Relaxed structures from a DFT study of S substituting for Al at the coincidence interface of RuAl(110) with N-terminated TiN(111)

They can include metastable forms and reference structures, such as a clean host or a free molecule. Learned potentials proposed many of the starting structures, and made any amorphous part.

A periodic cell (Al77N84Ru78STi63), relaxed in r2SCAN with the first 68 atoms held:
303
Lattice="-2.9827 8.4365 0 -17.8964 -4.2182 0 0.0428 -0.6317 20.9972" pbc="T T T"
Ti -6.276 -0.769 17.341
Ti -1.321 0.802 17.264
Ti -15.205 1.019 17.34
Ti -4.257 1.421 17.283
Ti -18.213 1.636 17.342
Ti -11.225 5.445 17.327
Ti -3.301 6.458 17.33
Ti -16.229 -4.036 17.393
Ti -11.24 -2.417 17.398
Ti -17.233 -1.185 17.447
Ti -9.238 -0.168 17.371
Ti -12.188 0.432 17.402
Ti -7.21 2.055 17.411
Ti -16.2 3.789 17.416
Ti -5.223 4.242 17.444
Ti -8.235 4.855 17.353
Ti -6.272 7.06 17.384
Ti -14.247 -1.791 17.511
Ti -10.185 2.658 17.452
Ti -13.209 3.204 17.458
Ti -2.273 3.633 17.485
N -17.883 -4.485 18.329
N -19.894 1.172 18.316
N -3.921 3.05 18.325
N -17.866 3.3 18.32
N -6.909 3.782 18.322
N -18.877 -1.853 18.401
N -2.942 0.342 18.428
N -14.887 2.618 18.404
N -9.933 4.431 18.433
N -4.916 5.973 18.383
N -15.898 -2.361 18.492
N -10.828 -0.698 18.526
N -16.986 0.495 18.493
N -5.899 0.877 18.505
N -8.864 1.602 18.53
N -11.845 2.06 18.506
N -12.892 4.904 18.521
N -12.853 -2.908 18.565
N -7.933 -1.406 18.616
N -13.88 -0.031 18.613
N -7.905 6.545 18.618
Ru -12.301 -0.96 19.931
Ru -15.267 -0.964 19.99
Ru -9.402 -0.799 20.03
Ru -6.415 -0.804 19.986
Al -1.974 1.276 20.005
Ru -18.279 -0.886 20.083
Ru -3.489 -0.833 20.1
Al -13.861 1.266 20.127
Ru -9.4 3.31 20.069
Ru -12.399 3.364 20.076
Al -10.833 5.459 20.068
Al -16.813 -3.007 20.161
Al -10.811 -3.02 20.215
Al -19.839 1.221 20.199
Al -16.813 1.253 20.227
Al -10.934 1.277 20.153
Al -7.927 1.266 20.227
Al -4.974 1.277 20.187
Ru -18.278 3.332 20.22
Ru -3.528 3.348 20.229
Ru -15.349 3.351 20.187
Ru -6.46 3.392 20.171
Al -7.901 5.463 20.235
Al -4.966 5.511 20.235
Ru -3.383 7.598 20.181
Al -13.825 -3.034 20.267
Ru -12.405 1.839 1.149
Ru -15.412 -2.35 1.209
Ru -18.416 -2.347 1.16
Ru -12.378 -2.326 1.218
Al -13.904 -0.253 1.234
Al -16.876 -0.247 1.24
Ru -15.362 1.838 1.171
Ru -9.441 1.841 1.205
Ru -18.373 1.871 1.197
Ru -6.457 1.872 1.219
Ru -3.457 1.903 1.18
Al -13.858 3.977 1.233
Al -10.905 3.972 1.193
Ru -12.376 6.12 1.177
Ru -9.456 6.105 1.153
Ru -6.478 6.102 1.247
Ru -3.482 6.089 1.207
Al -10.921 -0.238 1.256
Al -7.906 -0.232 1.274
Al -4.963 -0.222 1.272
Al -2.032 -0.231 1.254
Al -19.909 3.98 1.296
Al -16.863 3.98 1.303
Al -7.973 3.98 1.273
Al -4.989 3.994 1.346
Al -1.938 3.993 1.264
Al -16.927 -2.335 3.307
Al -13.895 -2.344 3.322
Al -10.88 -2.347 3.316
Ru -18.384 -0.224 3.344
Ru -15.397 -0.236 3.319
Ru -12.401 -0.24 3.326
Ru -0.517 -0.217 3.343
Al -19.885 1.891 3.323
Al -16.883 1.882 3.306
Al -13.882 1.87 3.293
Al -10.916 1.867 3.316
Al -7.928 1.877 3.343
Al -4.945 1.888 3.338
Al -1.991 1.889 3.328
Ru -18.389 3.997 3.337
Ru -15.369 3.983 3.316
Ru -12.377 3.977 3.287
Ru -9.436 3.982 3.327
Al -10.905 6.095 3.322
Al -7.964 6.096 3.332
Al -4.962 6.099 3.343
Ru -9.414 -0.235 3.353
Ru -6.443 -0.227 3.354
Ru -3.477 -0.22 3.358
Ru -6.463 3.986 3.377
Ru -3.458 3.992 3.37
Ru -18.405 -2.311 5.445
Ru -15.415 -2.33 5.4
Ru -12.374 -2.348 5.406
Ru -9.408 -2.337 5.433
Al -16.892 -0.211 5.449
Al -13.899 -0.231 5.435
Al -10.905 -0.233 5.449
Ru -18.396 1.904 5.422
Ru -15.376 1.887 5.39
Ru -12.4 1.864 5.406
Ru -9.407 1.882 5.427
Al -19.899 4.013 5.417
Al -16.881 3.999 5.392
Al -13.836 3.982 5.371
Al -10.922 3.982 5.445
Ru -9.429 6.1 5.448
Ru -6.454 6.111 5.443
Al -7.911 -0.222 5.478
Al -4.964 -0.22 5.475
Al -1.998 -0.208 5.465
Ru -6.429 1.89 5.473
Ru -3.482 1.901 5.478
Al -7.94 3.995 5.461
Al -4.948 4.008 5.477
Al -1.983 4.012 5.483
Ru -3.473 6.117 5.455
Al -13.916 -2.253 7.38
Al -16.907 1.842 7.414
Al -16.898 -2.287 7.471
Al -10.873 -2.346 7.537
Al -19.874 1.926 7.542
Al -13.884 1.867 7.476
Al -10.902 1.871 7.455
Al -7.899 1.886 7.53
Al -2.026 1.909 7.544
Ru -15.362 3.993 7.481
Al -10.911 6.09 7.526
Al -7.965 6.1 7.525
Al -4.941 6.129 7.538
Ru -12.39 -0.256 7.586
Ru -18.395 -0.157 7.624
Ru -15.393 -0.173 7.593
Ru -9.411 -0.239 7.572
Ru -6.416 -0.236 7.649
Ru -3.494 -0.245 7.612
Ru -0.494 -0.205 7.564
Al -4.958 1.904 7.598
Ru -18.343 4.031 7.567
Ru -12.426 3.975 7.567
Ru -9.417 3.99 7.578
Ru -6.427 4.034 7.597
Ru -3.467 4.052 7.652
S -16.784 3.903 9.164
Ru -12.584 -2.575 9.531
Ru -18.408 -2.251 9.592
Ru -15.458 -2.34 9.559
Al -10.915 -0.358 9.597
Al -13.875 -0.262 9.599
Al -16.862 -0.167 9.607
Al -7.931 -0.237 9.569
Al -2.034 -0.148 9.57
Ru -9.383 1.818 9.626
Ru -12.31 1.858 9.57
Ru -15.403 2.077 9.571
Al -10.861 3.931 9.591
Al -7.907 3.961 9.575
Al -19.978 4.118 9.561
Al -1.963 4.055 9.646
Ru -9.361 -2.382 9.686
Al -4.998 -0.219 9.731
Ru -6.43 1.925 9.727
Ru -3.434 1.887 9.718
Al -4.902 3.974 9.661
Ru -18.382 2.198 9.801
Al -13.738 3.965 9.774
Ru -9.422 6.023 9.808
Ru -6.427 6.05 9.762
Ru -3.514 6.239 9.896
N -7.939 -1.332 11.177
N -19.798 1.025 11.172
N -7.915 6.608 11.192
N -2.959 0.306 11.268
N -3.987 3.154 11.292
N -6.981 3.599 11.274
N -9.947 4.332 11.284
N -5.017 5.874 11.268
N -3.009 8.081 11.274
N -18.847 -1.67 11.414
N -16.808 0.409 11.407
N -5.913 0.776 11.358
N -14.864 2.78 11.416
N -12.9 4.872 11.373
N -12.856 -2.922 11.504
N -15.846 -2.365 11.474
N -10.906 -0.736 11.46
N -13.867 -0.154 11.478
N -8.929 1.426 11.472
N -11.93 2.159 11.481
N -17.901 3.299 11.484
Ti -2.629 1.997 12.344
Ti -16.535 2.158 12.31
Ti -5.655 2.546 12.346
Ti -19.537 2.749 12.306
Ti -14.507 -3.455 12.447
Ti -17.521 -2.825 12.373
Ti -9.579 -1.846 12.416
Ti -12.544 -1.248 12.44
Ti -7.609 0.352 12.449
Ti -10.619 0.982 12.359
Ti -13.574 1.583 12.356
Ti -8.63 3.154 12.385
Ti -3.661 4.758 12.406
Ti -6.607 5.37 12.42
Ti -4.627 7.617 12.397
Ti -15.515 -0.668 12.45
Ti -4.624 -0.243 12.472
Ti -18.508 -0.069 12.492
Ti -11.587 3.787 12.515
Ti -14.544 4.413 12.511
Ti -9.567 5.974 12.454
N -1.32 0.828 13.648
N -5.282 4.225 13.639
N -3.299 6.44 13.621
N -6.282 7.031 13.642
N -16.228 -4.023 13.696
N -17.194 -1.207 13.708
N -6.281 -0.795 13.686
N -9.244 -0.188 13.724
N -15.205 1.024 13.72
N -4.291 1.439 13.659
N -18.199 1.627 13.676
N -7.261 2.022 13.682
N -10.238 2.63 13.719
N -13.213 3.231 13.747
N -2.304 3.647 13.657
N -16.198 3.823 13.735
N -8.253 4.834 13.651
N -11.229 5.466 13.694
N -11.218 -2.379 13.752
N -14.204 -1.806 13.761
N -12.223 0.427 13.751
Ti -17.865 -4.552 14.825
Ti -2.978 0.257 14.845
Ti -15.886 -2.312 14.94
Ti -18.888 -1.723 14.879
Ti -7.901 -1.326 14.912
Ti -10.861 -0.722 14.933
Ti -13.858 -0.141 14.949
Ti -16.855 0.476 14.914
Ti -5.953 0.877 14.891
Ti -19.873 1.098 14.878
Ti -8.912 1.497 14.932
Ti -11.898 2.098 14.95
Ti -14.873 2.699 14.926
Ti -3.942 3.101 14.862
Ti -17.857 3.27 14.887
Ti -6.927 3.707 14.869
Ti -9.897 4.328 14.91
Ti -4.985 5.926 14.868
Ti -7.94 6.529 14.888
Ti -12.889 -2.906 14.985
Ti -12.871 4.935 14.954
N -14.53 -3.442 16.131
N -17.535 -2.858 16.067
N -1.649 -0.856 16.051
N -4.618 -0.26 16.105
N -18.538 -0.068 16.105
N -7.592 0.37 16.147
N -2.634 1.972 16.058
N -16.539 2.157 16.112
N -5.61 2.578 16.083
N -19.534 2.786 16.059
N -8.581 3.185 16.117
N -11.557 3.765 16.143
N -3.625 4.772 16.063
N -6.598 5.394 16.082
N -9.566 6 16.114
N -9.567 -1.831 16.154
N -12.551 -1.251 16.194
N -15.543 -0.681 16.173
N -10.563 0.977 16.162
N -13.545 1.545 16.15
N -14.527 4.359 16.157

A periodic cell (Al77N84Ru78STi63), relaxed in r2SCAN with the first 68 atoms held:
303
Lattice="-2.9827 8.4365 0 -17.8964 -4.2182 0 0.0428 -0.6317 20.9972" pbc="T T T"
Ti -6.276 -0.769 17.341
Ti -1.321 0.802 17.264
Ti -15.205 1.019 17.34
Ti -4.257 1.421 17.283
Ti -18.213 1.636 17.342
Ti -11.225 5.445 17.327
Ti -3.301 6.458 17.33
Ti -16.229 -4.036 17.393
Ti -11.24 -2.417 17.398
Ti -17.233 -1.185 17.447
Ti -9.238 -0.168 17.371
Ti -12.188 0.432 17.402
Ti -7.21 2.055 17.411
Ti -16.2 3.789 17.416
Ti -5.223 4.242 17.444
Ti -8.235 4.855 17.353
Ti -6.272 7.06 17.384
Ti -14.247 -1.791 17.511
Ti -10.185 2.658 17.452
Ti -13.209 3.204 17.458
Ti -2.273 3.633 17.485
N -17.883 -4.485 18.329
N -19.894 1.172 18.316
N -3.921 3.05 18.325
N -17.866 3.3 18.32
N -6.909 3.782 18.322
N -18.877 -1.853 18.401
N -2.942 0.342 18.428
N -14.887 2.618 18.404
N -9.933 4.431 18.433
N -4.916 5.973 18.383
N -15.898 -2.361 18.492
N -10.828 -0.698 18.526
N -16.986 0.495 18.493
N -5.899 0.877 18.505
N -8.864 1.602 18.53
N -11.845 2.06 18.506
N -12.892 4.904 18.521
N -12.853 -2.908 18.565
N -7.933 -1.406 18.616
N -13.88 -0.031 18.613
N -7.905 6.545 18.618
Ru -12.301 -0.96 19.931
Ru -15.267 -0.964 19.99
Ru -9.402 -0.799 20.03
Ru -6.415 -0.804 19.986
Al -1.974 1.276 20.005
Ru -18.279 -0.886 20.083
Ru -3.489 -0.833 20.1
Al -13.861 1.266 20.127
Ru -9.4 3.31 20.069
Ru -12.399 3.364 20.076
Al -10.833 5.459 20.068
Al -16.813 -3.007 20.161
Al -10.811 -3.02 20.215
Al -19.839 1.221 20.199
Al -16.813 1.253 20.227
Al -10.934 1.277 20.153
Al -7.927 1.266 20.227
Al -4.974 1.277 20.187
Ru -18.278 3.332 20.22
Ru -3.528 3.348 20.229
Ru -15.349 3.351 20.187
Ru -6.46 3.392 20.171
Al -7.901 5.463 20.235
Al -4.966 5.511 20.235
Ru -3.383 7.598 20.181
Al -13.825 -3.034 20.267
Ru -18.415 -2.361 1.167
Ru -15.413 -2.363 1.22
Ru -12.384 -2.34 1.233
Al -16.881 -0.257 1.242
Al -13.912 -0.265 1.246
Ru -15.367 1.83 1.183
Ru -12.414 1.825 1.158
Ru -9.449 1.83 1.208
Ru -18.374 1.863 1.206
Ru -6.46 1.86 1.22
Ru -3.459 1.889 1.181
Al -13.863 3.966 1.245
Al -10.922 3.96 1.208
Ru -12.387 6.107 1.189
Ru -9.464 6.092 1.155
Ru -6.481 6.09 1.247
Ru -3.482 6.077 1.211
Al -10.928 -0.25 1.26
Al -7.918 -0.244 1.282
Al -4.97 -0.235 1.273
Al -2.03 -0.244 1.261
Al -19.908 3.967 1.304
Al -16.865 3.97 1.32
Al -7.98 3.968 1.276
Al -4.991 3.981 1.347
Al -1.936 3.981 1.268
Al -16.918 -2.362 3.331
Ru -15.417 -0.269 3.333
Ru -12.408 -0.271 3.342
Al -13.903 1.848 3.317
Al -10.939 1.847 3.326
Al -19.876 1.866 3.338
Al -16.887 1.86 3.325
Al -7.94 1.852 3.341
Al -4.95 1.863 3.343
Al -1.995 1.862 3.327
Ru -12.408 3.956 3.322
Ru -9.451 3.958 3.331
Al -10.921 6.071 3.329
Al -7.974 6.072 3.333
Al -4.966 6.075 3.346
Al -13.901 -2.368 3.362
Al -10.916 -2.371 3.357
Ru -9.435 -0.26 3.367
Ru -6.452 -0.251 3.357
Ru -18.383 -0.25 3.355
Ru -3.483 -0.246 3.358
Ru -18.396 3.984 3.362
Ru -15.374 3.973 3.352
Ru -6.47 3.962 3.379
Ru -3.462 3.966 3.371
Ru -3.493 8.191 3.359
Ru -18.404 -2.364 5.439
Ru -9.445 -2.376 5.44
Al -13.91 -0.186 5.378
Ru -9.426 1.848 5.425
Ru -12.424 1.86 5.437
Al -16.877 3.881 5.391
Ru -9.443 6.068 5.449
Ru -6.464 6.073 5.442
Ru -15.358 -2.363 5.515
Al -16.902 -0.262 5.475
Al -10.943 -0.273 5.465
Al -7.928 -0.261 5.479
Al -4.973 -0.255 5.477
Al -2.007 -0.255 5.463
Ru -18.392 1.849 5.465
Ru -15.404 1.842 5.455
Ru -6.443 1.856 5.47
Ru -3.482 1.858 5.484
Al -19.873 3.969 5.46
Al -13.905 3.96 5.467
Al -10.939 3.959 5.46
Al -7.957 3.961 5.462
Al -4.952 3.967 5.478
Al -1.989 3.96 5.484
Ru -3.471 6.074 5.456
Ru -12.497 -2.388 5.59
S -13.975 -2.289 7.434
Al -17.024 -2.366 7.501
Al -13.962 1.834 7.537
Al -10.909 1.819 7.451
Al -19.859 1.879 7.549
Al -16.912 1.852 7.548
Al -7.914 1.85 7.527
Al -10.921 6.053 7.523
Al -7.979 6.062 7.523
Al -4.957 6.063 7.535
Al -10.794 -2.391 7.558
Ru -15.368 -0.331 7.581
Ru -12.46 -0.317 7.591
Ru -9.43 -0.265 7.571
Ru -6.432 -0.272 7.647
Ru -3.501 -0.29 7.617
Ru -0.513 -0.29 7.565
Ru -18.411 -0.222 7.631
Al -2.019 1.848 7.56
Al -4.967 1.859 7.592
Ru -12.434 3.908 7.618
Ru -15.386 3.953 7.616
Ru -9.435 3.953 7.583
Ru -6.441 3.989 7.594
Ru -3.465 3.991 7.647
Ru -18.291 4.057 7.561
Ru -12.627 -2.44 9.42
Ru -15.412 -2.366 9.524
Al -19.889 4.006 9.51
Ru -18.388 -2.413 9.633
Al -10.929 -0.381 9.592
Al -16.91 -0.309 9.577
Al -7.95 -0.271 9.563
Al -2.053 -0.235 9.58
Ru -12.307 1.838 9.56
Ru -9.399 1.793 9.628
Al -10.868 3.916 9.616
Al -7.927 3.917 9.569
Al -4.905 3.914 9.641
Ru -9.373 -2.425 9.686
Al -5.013 -0.269 9.725
Al -13.899 -0.157 9.666
Ru -15.473 1.837 9.71
Ru -3.445 1.823 9.722
Ru -6.441 1.882 9.725
Al -16.921 3.888 9.697
Al -1.971 3.907 9.688
Ru -18.495 1.937 9.781
Al -13.9 3.937 9.793
Ru -9.434 5.999 9.81
Ru -6.444 5.982 9.766
Ru -3.539 6.149 9.859
N -7.935 -1.338 11.185
N -0.004 -0.297 11.211
N -1.963 5.239 11.181
N -7.909 6.618 11.176
N -2.947 0.3 11.276
N -16.731 0.493 11.295
N -3.995 3.145 11.29
N -17.846 3.33 11.32
N -6.975 3.609 11.263
N -9.943 4.335 11.293
N -5.011 5.913 11.265
N -12.849 -2.948 11.389
N -15.856 -2.302 11.433
N -18.848 -1.61 11.391
N -5.911 0.777 11.368
N -14.865 2.844 11.383
N -12.913 4.87 11.367
N -10.899 -0.731 11.46
N -13.847 -0.172 11.521
N -8.93 1.433 11.474
N -11.919 2.172 11.465
Ti -13.563 1.589 12.318
Ti -2.63 2.003 12.335
Ti -5.654 2.551 12.345
Ti -19.494 2.791 12.292
Ti -14.511 -3.402 12.392
Ti -17.522 -2.793 12.371
Ti -9.574 -1.847 12.409
Ti -12.527 -1.264 12.428
Ti -7.607 0.357 12.441
Ti -10.614 0.985 12.365
Ti -16.5 2.163 12.365
Ti -8.628 3.159 12.387
Ti -3.645 4.778 12.391
Ti -6.598 5.378 12.428
Ti -4.6 7.63 12.397
Ti -15.526 -0.65 12.475
Ti -4.616 -0.235 12.466
Ti -18.534 -0.025 12.458
Ti -11.586 3.796 12.516
Ti -14.522 4.407 12.532
Ti -9.567 5.98 12.457
N -1.309 0.85 13.635
N -18.191 1.667 13.632
N -2.293 3.663 13.646
N -5.275 4.234 13.635
N -3.285 6.461 13.603
N -6.273 7.04 13.641
N -16.216 -4.005 13.657
N -11.221 -2.375 13.746
N -14.201 -1.808 13.735
N -17.193 -1.174 13.688
N -6.275 -0.791 13.686
N -9.242 -0.184 13.723
N -12.22 0.43 13.743
N -15.2 1.051 13.7
N -4.282 1.446 13.655
N -7.259 2.027 13.681
N -10.236 2.635 13.718
N -13.211 3.231 13.74
N -16.202 3.846 13.72
N -8.248 4.84 13.651
N -11.227 5.471 13.694
Ti -17.864 -4.538 14.813
Ti -2.967 0.266 14.84
Ti -15.88 -2.307 14.93
Ti -18.871 -1.708 14.864
Ti -7.902 -1.322 14.911
Ti -10.862 -0.72 14.93
Ti -13.867 -0.13 14.934
Ti -16.868 0.497 14.901
Ti -5.944 0.882 14.888
Ti -19.862 1.125 14.857
Ti -8.909 1.502 14.932
Ti -11.902 2.105 14.939
Ti -14.863 2.704 14.926
Ti -3.939 3.115 14.856
Ti -17.855 3.299 14.861
Ti -6.927 3.713 14.869
Ti -9.892 4.33 14.909
Ti -4.977 5.933 14.864
Ti -7.934 6.533 14.888
Ti -12.892 -2.9 14.97
Ti -12.873 4.945 14.956
N -1.639 -0.849 16.045
N -14.532 -3.431 16.125
N -17.534 -2.848 16.06
N -4.614 -0.256 16.103
N -18.537 -0.057 16.099
N -7.59 0.373 16.146
N -13.546 1.547 16.147
N -2.629 1.981 16.051
N -16.541 2.167 16.105
N -5.602 2.582 16.08
N -19.528 2.797 16.05
N -8.579 3.187 16.118
N -11.556 3.766 16.141
N -3.618 4.78 16.056
N -6.591 5.398 16.08
N -9.563 6.003 16.112
N -9.567 -1.827 16.155
N -12.554 -1.248 16.189
N -15.545 -0.675 16.165
N -10.564 0.979 16.159
N -14.528 4.365 16.156

A periodic cell (Al77N84Ru78STi63), relaxed in r2SCAN with the first 68 atoms held:
303
Lattice="-2.9827 8.4365 0 -17.8964 -4.2182 0 0.0428 -0.6317 20.9972" pbc="T T T"
Ti -6.276 -0.769 17.341
Ti -1.321 0.802 17.264
Ti -15.205 1.019 17.34
Ti -4.257 1.421 17.283
Ti -18.213 1.636 17.342
Ti -11.225 5.445 17.327
Ti -3.301 6.458 17.33
Ti -16.229 -4.036 17.393
Ti -11.24 -2.417 17.398
Ti -17.233 -1.185 17.447
Ti -9.238 -0.168 17.371
Ti -12.188 0.432 17.402
Ti -7.21 2.055 17.411
Ti -16.2 3.789 17.416
Ti -5.223 4.242 17.444
Ti -8.235 4.855 17.353
Ti -6.272 7.06 17.384
Ti -14.247 -1.791 17.511
Ti -10.185 2.658 17.452
Ti -13.209 3.204 17.458
Ti -2.273 3.633 17.485
N -17.883 -4.485 18.329
N -19.894 1.172 18.316
N -3.921 3.05 18.325
N -17.866 3.3 18.32
N -6.909 3.782 18.322
N -18.877 -1.853 18.401
N -2.942 0.342 18.428
N -14.887 2.618 18.404
N -9.933 4.431 18.433
N -4.916 5.973 18.383
N -15.898 -2.361 18.492
N -10.828 -0.698 18.526
N -16.986 0.495 18.493
N -5.899 0.877 18.505
N -8.864 1.602 18.53
N -11.845 2.06 18.506
N -12.892 4.904 18.521
N -12.853 -2.908 18.565
N -7.933 -1.406 18.616
N -13.88 -0.031 18.613
N -7.905 6.545 18.618
Ru -12.301 -0.96 19.931
Ru -15.267 -0.964 19.99
Ru -9.402 -0.799 20.03
Ru -6.415 -0.804 19.986
Al -1.974 1.276 20.005
Ru -18.279 -0.886 20.083
Ru -3.489 -0.833 20.1
Al -13.861 1.266 20.127
Ru -9.4 3.31 20.069
Ru -12.399 3.364 20.076
Al -10.833 5.459 20.068
Al -16.813 -3.007 20.161
Al -10.811 -3.02 20.215
Al -19.839 1.221 20.199
Al -16.813 1.253 20.227
Al -10.934 1.277 20.153
Al -7.927 1.266 20.227
Al -4.974 1.277 20.187
Ru -18.278 3.332 20.22
Ru -3.528 3.348 20.229
Ru -15.349 3.351 20.187
Ru -6.46 3.392 20.171
Al -7.901 5.463 20.235
Al -4.966 5.511 20.235
Ru -3.383 7.598 20.181
Al -13.825 -3.034 20.267
Ru -12.411 1.843 1.149
Ru -18.417 -2.345 1.164
Ru -15.418 -2.347 1.208
Ru -12.382 -2.321 1.217
Al -16.881 -0.244 1.239
Al -13.911 -0.249 1.234
Ru -15.366 1.843 1.172
Ru -9.441 1.842 1.201
Ru -18.378 1.873 1.199
Ru -6.456 1.873 1.219
Ru -3.458 1.903 1.181
Al -13.862 3.982 1.23
Al -10.911 3.975 1.195
Ru -12.38 6.124 1.175
Ru -9.456 6.106 1.151
Ru -6.477 6.104 1.247
Ru -3.482 6.089 1.211
Al -10.925 -0.234 1.254
Al -7.906 -0.23 1.273
Al -4.964 -0.221 1.271
Al -2.029 -0.23 1.258
Al -19.916 3.981 1.294
Al -16.87 3.984 1.302
Al -7.969 3.981 1.268
Al -4.988 3.995 1.347
Al -1.938 3.994 1.266
Al -16.926 -2.331 3.318
Al -13.915 -2.332 3.311
Al -10.894 -2.338 3.317
Ru -18.386 -0.222 3.35
Ru -15.411 -0.221 3.321
Ru -12.412 -0.224 3.322
Ru -9.417 -0.233 3.348
Al -19.881 1.892 3.338
Al -16.898 1.892 3.306
Al -13.902 1.881 3.301
Al -10.913 1.875 3.304
Al -7.931 1.877 3.344
Al -4.945 1.889 3.339
Al -1.993 1.889 3.329
Ru -18.405 4.003 3.334
Ru -15.381 3.995 3.311
Ru -12.394 3.985 3.285
Ru -9.43 3.984 3.313
Al -10.902 6.095 3.31
Al -7.963 6.098 3.331
Al -4.963 6.1 3.346
Ru -6.442 -0.225 3.353
Ru -3.478 -0.219 3.358
Ru -0.515 -0.216 3.354
Ru -6.462 3.987 3.377
Ru -3.456 3.994 3.374
Ru -18.41 -2.311 5.447
Ru -15.411 -2.297 5.413
Ru -12.421 -2.32 5.394
Ru -9.405 -2.34 5.411
Al -13.913 -0.202 5.434
Al -10.916 -0.221 5.435
Ru -18.391 1.899 5.449
Ru -15.427 1.911 5.4
Ru -12.395 1.896 5.384
Ru -9.412 1.88 5.428
Al -19.887 4.021 5.444
Al -16.924 4.022 5.372
Al -13.884 4.003 5.379
Al -10.901 3.992 5.399
Ru -9.43 6.108 5.445
Ru -6.457 6.11 5.445
Al -16.905 -0.201 5.471
Al -7.914 -0.221 5.474
Al -4.966 -0.218 5.48
Al -2.005 -0.209 5.467
Ru -6.429 1.89 5.471
Ru -3.482 1.902 5.482
Al -7.946 3.994 5.457
Al -4.949 4.009 5.476
Al -1.983 4.015 5.494
Ru -3.473 6.122 5.462
Al -10.891 -2.254 7.417
Al -13.888 1.843 7.376
Al -16.896 -2.289 7.467
Al -13.914 -2.286 7.471
Al -10.902 1.866 7.461
Al -7.899 1.886 7.527
Ru -18.366 4.035 7.534
Ru -15.396 4.024 7.47
Al -10.916 6.093 7.526
Al -7.975 6.095 7.527
Al -4.949 6.123 7.542
Ru -18.399 -0.163 7.643
Ru -15.406 -0.151 7.599
Ru -12.409 -0.222 7.577
Ru -9.414 -0.243 7.574
Ru -3.502 -0.249 7.62
Ru -0.515 -0.205 7.571
Al -19.878 1.93 7.552
Al -16.917 1.932 7.552
Al -4.965 1.898 7.598
Al -2.028 1.91 7.553
Ru -12.429 3.972 7.551
Ru -9.436 3.987 7.565
Ru -6.434 4.03 7.591
Ru -6.431 -0.242 7.657
Ru -3.476 4.045 7.651
S -13.972 4.178 9.169
Al -19.918 4.101 9.525
Ru -12.448 -2.454 9.552
Ru -18.387 -2.263 9.593
Ru -15.477 -2.261 9.576
Al -10.928 -0.273 9.589
Al -7.96 -0.283 9.576
Al -13.894 -0.167 9.602
Al -16.859 -0.064 9.618
Al -2.029 -0.149 9.578
Ru -9.362 1.813 9.631
Ru -12.333 1.95 9.555
Ru -15.2 2.21 9.566
Al -10.806 3.92 9.607
Al -7.904 3.959 9.566
Al -17.022 4.061 9.634
Al -5.012 -0.233 9.733
Ru -6.436 1.914 9.73
Ru -3.444 1.874 9.72
Al -4.915 3.962 9.659
Al -1.993 4.005 9.664
Ru -12.439 5.894 9.689
Ru -18.479 2.027 9.77
Ru -9.443 6.016 9.817
Ru -6.438 6.043 9.762
Ru -3.533 6.229 9.885
N -7.934 -1.332 11.198
N -1.945 5.224 11.199
N -7.914 6.612 11.191
N -2.982 8.085 11.245
N -2.952 0.302 11.271
N -3.993 3.149 11.296
N -17.846 3.334 11.326
N -6.979 3.601 11.272
N -9.927 4.337 11.304
N -5.019 5.881 11.268
N -18.853 -1.672 11.407
N -10.902 -0.741 11.439
N -16.831 0.387 11.449
N -5.909 0.775 11.36
N -12.851 -2.986 11.461
N -15.864 -2.349 11.489
N -13.864 -0.181 11.484
N -8.93 1.43 11.48
N -11.922 2.149 11.472
N -14.903 2.711 11.489
N -12.846 4.928 11.505
Ti -2.631 1.991 12.346
Ti -16.53 2.126 12.317
Ti -5.655 2.546 12.346
Ti -19.502 2.751 12.278
Ti -14.513 -3.44 12.424
Ti -17.524 -2.829 12.379
Ti -9.563 -1.824 12.443
Ti -12.529 -1.269 12.426
Ti -7.604 0.358 12.448
Ti -10.624 0.985 12.366
Ti -13.575 1.564 12.351
Ti -8.624 3.154 12.393
Ti -3.655 4.76 12.403
Ti -6.605 5.373 12.422
Ti -4.604 7.61 12.388
Ti -15.517 -0.673 12.457
Ti -4.618 -0.242 12.472
Ti -18.518 -0.08 12.497
Ti -11.593 3.806 12.492
Ti -14.501 4.389 12.495
Ti -9.567 5.981 12.462
N -1.317 0.825 13.646
N -5.281 4.226 13.641
N -3.287 6.443 13.608
N -6.275 7.032 13.641
N -16.218 -4.034 13.68
N -11.225 -2.384 13.747
N -17.2 -1.215 13.718
N -6.273 -0.792 13.693
N -9.239 -0.177 13.737
N -12.22 0.416 13.748
N -15.205 1.012 13.732
N -4.288 1.438 13.66
N -18.205 1.638 13.654
N -7.257 2.024 13.686
N -10.233 2.627 13.725
N -13.21 3.223 13.748
N -2.306 3.643 13.663
N -16.204 3.819 13.738
N -8.247 4.836 13.657
N -11.209 5.465 13.716
N -14.2 -1.821 13.752
Ti -17.86 -4.556 14.818
Ti -2.973 0.254 14.844
Ti -15.886 -2.321 14.944
Ti -18.891 -1.732 14.885
Ti -7.897 -1.32 14.921
Ti -10.862 -0.726 14.936
Ti -13.858 -0.149 14.946
Ti -16.863 0.474 14.913
Ti -5.948 0.879 14.892
Ti -19.875 1.102 14.872
Ti -8.906 1.493 14.942
Ti -11.895 2.093 14.947
Ti -14.872 2.692 14.931
Ti -3.94 3.101 14.863
Ti -17.855 3.27 14.872
Ti -6.923 3.708 14.872
Ti -9.89 4.324 14.915
Ti -4.982 5.926 14.867
Ti -7.935 6.528 14.893
Ti -12.887 -2.917 14.979
Ti -12.874 4.934 14.959
N -1.644 -0.857 16.049
N -14.53 -3.445 16.128
N -17.534 -2.861 16.066
N -4.615 -0.26 16.106
N -18.539 -0.069 16.106
N -13.545 1.54 16.148
N -2.635 1.971 16.059
N -16.541 2.156 16.11
N -5.609 2.578 16.086
N -19.533 2.785 16.055
N -8.579 3.185 16.12
N -11.556 3.762 16.142
N -3.624 4.773 16.062
N -6.593 5.394 16.083
N -9.564 5.999 16.114
N -9.566 -1.832 16.156
N -12.552 -1.256 16.192
N -15.542 -0.684 16.172
N -7.588 0.371 16.152
N -10.563 0.976 16.162
N -14.527 4.356 16.157
